Relaxed structures: P63/mmc Co(0001) on F-43m BAs(111)B

7 cells of Co(0001) on 4 of BAs(111)B, with [41-50] along [10-1]; the film is strained by +3.6% and +3.6% in the plane and −4.0% along its normal. The learned potential PET-MAD placed the film on the substrate, for up to three pairs of terminations. DFT then relaxed up to 6 Å on each side of the interface, with the rest of the substrate held and the rest of the film rigid, and the same atoms of each slab alone.

The interface (As32B32Co42), relaxed in r2SCAN+rVV10:
106
Lattice="6.7606 0 0 -3.3803 5.8548 0 0 0 44.8" pbc="T T F"
B 1.694 1.057 6.742
B 0.07 3.866 6.741
B 3.316 3.871 6.743
As -0.113 1.885 6.884
As 3.495 1.893 6.882
As -1.687 4.883 6.943
As 1.692 5.016 6.883
B -0.004 1.949 9.032
B 3.39 1.949 9.033
B 1.693 4.89 9.031
B -1.687 4.881 9.089
As -0.001 0.005 9.738
As 3.387 0.005 9.738
As -1.688 2.926 9.738
As 1.693 2.931 9.724
B 0 0 11.795
B 3.38 0 11.795
B -1.69 2.927 11.795
B 1.69 2.927 11.795
As 1.69 0.976 12.485
As 5.07 0.976 12.485
As 0 3.903 12.485
As 3.38 3.903 12.485
B 1.69 0.976 14.555
B 5.07 0.976 14.555
B 0 3.903 14.555
B 3.38 3.903 14.555
As 0 1.952 15.245
As 3.38 1.952 15.245
As -1.69 4.879 15.245
As 1.69 4.879 15.245
B 0 1.952 17.315
B 3.38 1.952 17.315
B -1.69 4.879 17.315
B 1.69 4.879 17.315
As 0 0 18.005
As 3.38 0 18.005
As -1.69 2.927 18.005
As 1.69 2.927 18.005
B 0 0 20.075
B 3.38 0 20.075
B -1.69 2.927 20.075
B 1.69 2.927 20.075
As 1.69 0.976 20.765
As 5.07 0.976 20.765
As 0 3.903 20.765
As 3.38 3.903 20.765
B 1.681 0.979 22.815
B 5.071 0.965 22.815
B -0.001 3.902 22.829
B 3.388 3.907 22.815
As -0.013 1.944 23.505
As 3.38 1.95 23.47
As -1.69 4.892 23.504
As 1.701 4.869 23.504
B 3.38 1.95 25.483
B -0.039 1.913 25.558
B -1.705 4.929 25.557
B 1.74 4.862 25.557
As 1.623 2.909 26.284
As -1.672 2.99 26.284
As 0.044 5.803 26.282
As 3.378 5.853 26.353
B 3.381 1.944 27.349
Co 3.74 0.451 28.561
Co -0.469 1.318 28.591
Co 1.909 2.379 28.562
Co 4.494 2.999 28.562
Co 2.466 4.775 28.592
Co -1.994 5.589 28.593
Co 0.001 3.893 28.727
Co 5.278 0.285 30.469
Co 0.991 1.131 30.471
Co 3.38 1.944 30.468
Co 3.868 4.42 30.471
Co -0.952 2.76 30.553
Co 1.459 3.64 30.553
Co -0.508 5.287 30.552
Co 3.875 0.552 32.489
Co -0.462 1.381 32.483
Co 1.932 2.213 32.489
Co 4.342 3.066 32.489
Co 0.002 3.896 32.526
Co 2.415 4.752 32.484
Co -1.944 5.557 32.483
Co 5.314 0.271 34.429
Co 0.968 1.108 34.429
Co 3.382 1.944 34.429
Co -0.964 2.781 34.429
Co 1.451 3.617 34.429
Co 3.865 4.453 34.429
Co -0.481 5.29 34.429
Co 3.865 0.55 36.351
Co -0.481 1.387 36.351
Co 1.934 2.223 36.351
Co 4.348 3.059 36.351
Co 0.002 3.896 36.351
Co 2.417 4.732 36.351
Co -1.93 5.569 36.351
Co 5.314 0.271 38.273
Co 0.968 1.108 38.273
Co 3.382 1.944 38.273
Co -0.964 2.781 38.273
Co 1.451 3.617 38.273
Co 3.865 4.453 38.273
Co -0.481 5.29 38.273

The strained slab of P63/mmc Co(0001) alone (Co42), relaxed in r2SCAN+rVV10:
42
Lattice="6.7606 0 0 -3.3803 5.8548 0 0 0 23.04" pbc="T T F"
Co 3.865 0.552 6.672
Co -0.481 1.389 6.672
Co 1.933 2.225 6.672
Co 4.348 3.061 6.672
Co 0.002 3.898 6.672
Co 2.416 4.734 6.672
Co -1.93 5.571 6.672
Co 5.311 0.27 8.547
Co 0.965 1.106 8.547
Co 3.38 1.943 8.547
Co -0.966 2.779 8.547
Co 1.448 3.615 8.547
Co 3.863 4.452 8.547
Co -0.484 5.288 8.547
Co 3.867 0.55 10.557
Co -0.479 1.387 10.557
Co 1.936 2.223 10.557
Co 4.35 3.059 10.557
Co 0.004 3.896 10.557
Co 2.419 4.732 10.557
Co -1.927 5.569 10.557
Co 5.313 0.27 12.481
Co 0.967 1.107 12.481
Co 3.382 1.943 12.481
Co -0.965 2.779 12.481
Co 1.45 3.616 12.481
Co 3.864 4.452 12.481
Co -0.482 5.289 12.481
Co 3.864 0.549 14.403
Co -0.482 1.385 14.403
Co 1.933 2.222 14.403
Co 4.347 3.058 14.403
Co 0.001 3.895 14.403
Co 2.416 4.731 14.403
Co -1.93 5.567 14.403
Co 5.313 0.27 16.325
Co 0.967 1.107 16.325
Co 3.382 1.943 16.325
Co -0.965 2.779 16.325
Co 1.45 3.616 16.325
Co 3.864 4.452 16.325
Co -0.482 5.289 16.325

The interface (As32B32Co42), relaxed in r2SCAN+rVV10:
106
Lattice="6.7606 0 0 -3.3803 5.8548 0 0 0 48" pbc="T T F"
As -1.663 2.957 7.336
B -0.207 2.083 8.836
B 3.592 2.073 8.824
B -1.673 4.651 8.888
B 1.708 4.896 9.119
As 0.042 0.033 9.348
As 3.377 0.029 9.348
As 1.701 2.927 9.349
As 5.051 2.939 9.982
B 0.003 0.014 11.553
B 3.379 0.015 11.552
B 1.688 2.916 11.57
B 5.073 2.915 11.901
As 5.07 0.942 12.331
As 1.693 0.97 12.271
As 0.022 3.932 12.328
As 3.355 3.919 12.323
B 1.69 0.976 14.386
B 5.07 0.976 14.386
B 0 3.903 14.386
B 3.38 3.903 14.386
As 0 1.952 15.076
As 3.38 1.952 15.076
As -1.69 4.879 15.076
As 1.69 4.879 15.076
B 0 1.952 17.146
B 3.38 1.952 17.146
B -1.69 4.879 17.146
B 1.69 4.879 17.146
As 0 0 17.836
As 3.38 0 17.836
As -1.69 2.927 17.836
As 1.69 2.927 17.836
B 0 0 19.906
B 3.38 0 19.906
B -1.69 2.927 19.906
B 1.69 2.927 19.906
As 1.69 0.976 20.596
As 5.07 0.976 20.596
As 0 3.903 20.596
As 3.38 3.903 20.596
B 1.69 0.976 22.666
B 5.07 0.976 22.666
B 0 3.903 22.666
B 3.38 3.903 22.666
As 0 1.952 23.356
As 3.38 1.952 23.356
As -1.69 4.879 23.356
As 1.69 4.879 23.356
B 3.379 1.951 25.304
B -0.012 1.95 25.457
B -1.687 4.887 25.457
B 1.694 4.869 25.457
As 3.396 0.05 26.102
As 1.724 2.885 26.102
As 5.015 2.916 26.103
As 3.379 5.854 26.114
B 3.406 0.877 27.995
B 2.434 2.461 27.994
B 4.292 2.511 27.996
B 3.377 5.852 28.142
As 1.652 0.856 29.063
As 5.188 1.003 29.064
As 3.291 3.991 29.064
Co 3.889 0.497 31.091
Co 1.857 2.229 31.091
Co 4.369 3.12 31.097
Co -0.51 1.421 31.198
Co -0.009 3.901 31.228
Co 2.391 4.705 31.198
Co -1.907 5.573 31.199
Co 2.422 0.851 33.028
Co 4.803 1.676 33.031
Co 2.896 3.325 33.03
Co 6.753 0 33.063
Co 0.498 2.511 33.072
Co -1.465 4.162 33.074
Co 0.947 5.036 33.073
Co 3.845 0.547 35.065
Co -0.508 1.394 35.056
Co 1.914 2.23 35.064
Co 4.337 3.063 35.065
Co -0.015 3.899 35.077
Co 2.401 4.725 35.057
Co -1.939 5.579 35.056
Co 2.401 0.832 36.993
Co 4.815 1.669 36.993
Co 0.469 2.505 36.993
Co 2.884 3.342 36.993
Co -1.462 4.178 36.993
Co 0.952 5.014 36.993
Co 3.367 5.851 36.993
Co 3.85 0.554 38.914
Co -0.497 1.39 38.914
Co 1.918 2.226 38.914
Co 4.332 3.063 38.914
Co -0.014 3.899 38.914
Co 2.401 4.736 38.914
Co -1.945 5.572 38.914
Co 2.401 0.832 40.836
Co 4.815 1.669 40.836
Co 0.469 2.505 40.836
Co 2.884 3.342 40.836
Co -1.462 4.178 40.836
Co 0.952 5.014 40.836
Co 3.367 5.851 40.836
